Relaxed structures: Fm-3m Xe(110) on F-43m ZnTe(110)

1 cell of Xe(110) on 1 of ZnTe(110), with [1-10] along [1-10]; the film is strained by −0.6% and −0.6% in the plane and +0.8% along its normal. The learned potential PET-MAD placed the film on the substrate, for up to three pairs of terminations. DFT then relaxed up to 6 Å on each side of the interface, with the rest of the substrate held and the rest of the film rigid, and the same atoms of each slab alone.

The interface (Te9Xe9Zn9), relaxed in r2SCAN+rVV10:
27
Lattice="4.303 0 0 0 6.0853 0 0 0 51.2" pbc="T T F"
Te 2.148 4.4 6.786
Zn 4.298 5.62 7.514
Zn 2.15 3.059 9.046
Te 4.3 1.528 9.151
Te 2.152 4.547 11.255
Zn 0.001 6.075 11.298
Te 0 1.521 13.421
Zn 2.151 3.043 13.421
Zn 0 0 15.572
Te 2.151 4.564 15.572
Te 0 1.521 17.724
Zn 2.151 3.043 17.724
Te 2.153 4.544 19.9
Zn 0.002 6.071 19.854
Te 0.003 1.536 21.996
Zn 2.154 3.07 22.126
Zn 0.003 5.662 23.672
Te 2.155 4.429 24.369
Xe 0.007 1.492 26.678
Xe 2.159 4.549 28.864
Xe 0.011 1.514 31.099
Xe 2.163 4.558 33.299
Xe 0.011 1.516 35.48
Xe 2.163 4.558 37.661
Xe 0.014 1.516 39.887
Xe 2.14 4.558 42.088
Xe 4.289 1.515 44.356

The strained slab of Fm-3m Xe(110) alone (Xe9), relaxed in r2SCAN+rVV10:
9
Lattice="4.303 0 0 0 6.0853 0 0 0 32" pbc="T T F"
Xe 4.298 1.511 7.123
Xe 2.151 4.557 9.389
Xe 4.3 1.515 11.595
Xe 2.162 4.561 13.82
Xe 0.01 1.518 16.001
Xe 2.162 4.561 18.182
Xe 0.013 1.519 20.408
Xe 2.139 4.561 22.609
Xe 4.288 1.518 24.877
